Relaxed surfaces of Te6Sb3As (R3m)

Miller indices refer to the conventional cell with roughly a = 4.2 Å, c = 60.8 Å. A slab's termination, or an adsorbate's site, needn't be the most stable one. Unless it was free, the lattice is the bulk crystal's, which may come from another functional.

A (0001) slab (1 As, 3 Sb and 6 Te atoms), relaxed in r2SCAN+D4 with the first 4 atoms held:
10
Lattice="4.2274 0 0 -2.1137 3.6611 0 0 0 31.8341" pbc="T T F"
Sb 0 0 12.869
Te 0 2.441 14.587
Te 2.114 1.22 17.685
Sb 0 0 19.418
Te 0 0 7.148
Sb 0 2.441 8.86
Te 2.114 1.22 10.867
Te 0 2.441 21.399
As 2.114 1.22 23.196
Te 0 0 24.684

A (11-20) slab (6 As, 18 Sb and 36 Te atoms), relaxed in r2SCAN+D4 with the first 20 atoms held:
60
Lattice="7.3221 0 0 2.4407 20.6012 0 0 0 24.8486" pbc="T T F"
Te 7.322 0.067 11.367
Sb 2.441 1.786 11.367
Te 4.881 3.792 11.367
Sb 7.322 5.796 11.367
Te 2.441 7.514 11.367
Te 4.881 10.612 11.367
Sb 7.322 12.345 11.367
Te 2.441 14.341 11.367
As 4.881 16.124 11.367
Te 7.322 17.621 11.367
Te 3.661 0.067 13.481
Sb 6.102 1.786 13.481
Te 1.22 3.792 13.481
Sb 3.661 5.796 13.481
Te 6.102 7.514 13.481
Te 8.543 10.612 13.481
Sb 3.661 12.345 13.481
Te 6.102 14.341 13.481
As 8.543 16.124 13.481
Te 3.661 17.621 13.481
Te 7.172 0.248 6.986
Te 4.918 3.821 7.01
Te 2.673 7.426 7.024
Te 4.758 10.782 7.035
Sb 2.192 1.811 7.117
Sb 7.658 5.884 7.125
Sb 7.102 12.334 7.132
Te 2.559 14.376 7.063
Te 7.563 17.698 7.276
As 5.372 16.283 7.397
As 8.929 16.01 8.937
Sb 5.945 1.918 8.966
Te 1.252 3.83 9
Sb 3.894 5.711 8.971
Sb 3.558 12.448 9.033
Te 3.53 0.199 9.059
Te 6.289 7.456 9.082
Te 8.461 10.73 9.07
Te 6.261 14.35 9.053
Te 3.874 17.626 9.204
Te 7.535 17.626 15.644
Te 7.191 0.199 15.79
Te 4.913 3.83 15.849
Te 2.628 7.456 15.766
Te 4.8 10.73 15.779
Sb 7.219 12.448 15.815
Te 2.6 14.35 15.795
Sb 2.284 1.918 15.883
Sb 7.555 5.711 15.878
As 5.268 16.01 15.911
As 9.033 16.283 17.452
Te 3.902 17.698 17.573
Sb 5.853 1.811 17.732
Sb 3.997 5.884 17.724
Sb 3.441 12.334 17.717
Te 1.257 3.821 17.839
Te 6.334 7.426 17.825
Te 8.419 10.782 17.814
Te 6.22 14.376 17.786
Te 3.511 0.248 17.863

A (1 0 -1 10) slab (8 As, 24 Sb and 48 Te atoms), relaxed in r2SCAN+D4 with the first 20 atoms held:
80
Lattice="8.4549 0 0 0 23.9445 0 0 0 26.8936" pbc="T T F"
Te 0 14.106 13.099
Te 4.227 14.106 13.099
Te 2.114 1.924 13.224
Te 6.341 1.924 13.224
Sb 2.114 16.219 13.266
Sb 6.341 16.219 13.266
Te 0 18.559 13.298
Te 4.227 18.559 13.298
Sb 0 4.024 13.398
Sb 4.227 4.024 13.398
Te 2.114 6.372 13.425
Te 6.341 6.372 13.425
As 2.114 20.714 13.44
As 6.341 20.714 13.44
Sb 0 8.718 13.454
Sb 4.227 8.718 13.454
Te 2.114 10.818 13.628
Te 6.341 10.818 13.628
Te 0 22.624 13.727
Te 4.227 22.624 13.727
Sb 8.441 5.321 7.313
Te 6.246 7.045 7.471
Te 2.161 7.072 7.474
As 6.402 17.86 7.51
Te 0.231 19.141 7.688
Te 4.489 19.675 7.767
Te 2.108 12.14 9.94
Te 6.367 12.13 9.942
Te 6.38 16.9 9.971
Te 8.438 4.535 10.052
Te 4.202 23.856 10.095
Te 8.433 23.861 10.065
Sb 4.254 13.972 10.2
Sb 0.051 14.121 10.212
Sb 2.112 1.81 10.315
Sb 6.302 1.853 10.325
Sb 2.146 6.787 10.286
Sb 6.27 6.751 10.283
Te 2.182 16.712 10.292
As 0.31 18.661 10.298
Te 4.203 4.459 10.426
As 4.375 19.172 10.369
Te 4.217 8.937 10.553
Te 8.438 8.928 10.613
Te 2.143 20.855 10.691
Te 6.359 20.953 10.796
Te 6.355 15.897 16.134
Te 8.443 3.756 16.292
Sb 0.082 18.012 16.34
Te 2.115 15.917 16.397
Sb 4.17 17.998 16.36
Sb 2.175 5.856 16.505
Sb 6.262 5.861 16.502
As 4.355 22.631 16.515
As 8.324 22.614 16.518
Te 4.223 3.778 16.564
Sb 2.004 10.757 16.624
Sb 6.436 10.758 16.612
Te 2.121 20.324 16.595
Te 6.345 20.391 16.622
Te 2.123 0.467 16.675
Te 6.345 0.504 16.711
Te 4.22 8.23 16.717
Te 8.45 8.276 16.724
Te 4.22 12.754 16.831
Te 8.448 12.769 16.81
As 2.121 0.099 19.337
Te 0 17.885 19.369
Te 4.251 17.855 19.355
Sb 6.344 19.776 19.4
Sb 2.109 20.18 19.436
Te 2.116 5.821 19.513
Te 6.322 5.832 19.513
Sb 8.452 7.702 19.517
Sb 4.225 8.151 19.566
Te 0.076 22.425 19.611
Te 4.164 22.444 19.613
Sb 4.22 12.233 19.677
Te 2.12 10.404 19.827
Te 6.317 10.399 19.831

A (10-17) slab (8 As, 24 Sb and 48 Te atoms), relaxed in r2SCAN+D4 with the first 28 atoms held:
80
Lattice="8.4549 0 0 -2.1137 22.3021 0 0 0 27.8074" pbc="T T F"
Te 2.114 0.231 11.864
Te 6.341 0.231 11.864
Sb 0 2.549 12.223
Sb 4.227 2.549 12.223
Te 0 7.933 12.633
Te 4.227 7.933 12.633
Te 2.114 4.603 12.693
Te 6.341 4.603 12.693
Sb 2.114 10.002 13.096
Sb 6.341 10.002 13.096
Te 0 12.313 13.459
Te 4.227 12.313 13.459
As 2.114 14.427 13.904
As 6.341 14.427 13.904
Te 2.114 19.559 14.418
Te 6.341 19.559 14.418
Te 0 16.277 14.457
Te 4.227 16.277 14.457
Sb 0 21.615 14.887
Sb 4.227 21.615 14.887
Te 0 1.633 15.245
Te 4.227 1.633 15.245
Sb 2.114 3.951 15.605
Sb 6.341 3.951 15.605
Te 2.114 9.336 16.015
Te 6.341 9.336 16.015
Te 0 6.006 16.074
Te 4.227 6.006 16.074
As 2.102 12.029 7.592
Te 6.353 16.47 7.724
Te 2.145 16.388 7.83
Te 4.293 13.449 7.866
Te 0.017 13.611 7.959
Sb 0.05 18.3 8.2
Sb 4.222 18.329 8.198
Te 6.353 20.97 8.449
Te 2.123 21.001 8.452
Sb 2.131 0.801 9.027
Sb 6.344 0.786 9.023
Te 6.344 6.342 9.311
Te 2.141 6.364 9.301
Te 0.007 3.024 9.424
Te 4.233 3.015 9.413
Sb 0.023 8.186 9.754
Sb 4.279 8.285 9.767
Te 2.148 10.995 10.036
Te 6.39 10.905 10.163
As 4.471 12.791 10.475
As 0.057 13.194 10.611
Te -0.007 18.1 11.073
Te 4.233 18.1 11.064
Te 6.363 14.912 11.16
Te 2.099 14.995 11.277
Sb 6.355 20.164 11.319
Sb 2.116 20.177 11.405
Sb -0.063 11.409 16.406
Sb 4.292 11.397 16.399
Te 2.115 13.716 17.031
Te 6.34 13.664 16.974
As 0.106 15.975 17.263
As 4.083 15.956 17.299
Te 6.346 17.725 17.638
Te 2.105 17.765 17.629
Te 0.01 21.148 17.696
Te 4.212 21.146 17.695
Sb -0.002 1.129 18.095
Sb 4.226 1.054 18.085
Te 2.113 3.174 18.65
Te 6.338 3.177 18.65
Sb -0.001 5.741 18.945
Sb 4.219 5.767 18.949
Te 2.107 7.64 19.417
Te -0.034 10.846 19.4
Te 4.256 10.837 19.404
Te 6.341 7.608 19.492
Sb 2.122 12.705 19.683
Sb 6.346 13.099 19.76
Te -0.056 15.342 20.245
Te 4.271 15.358 20.225
As 6.346 16.961 20.219
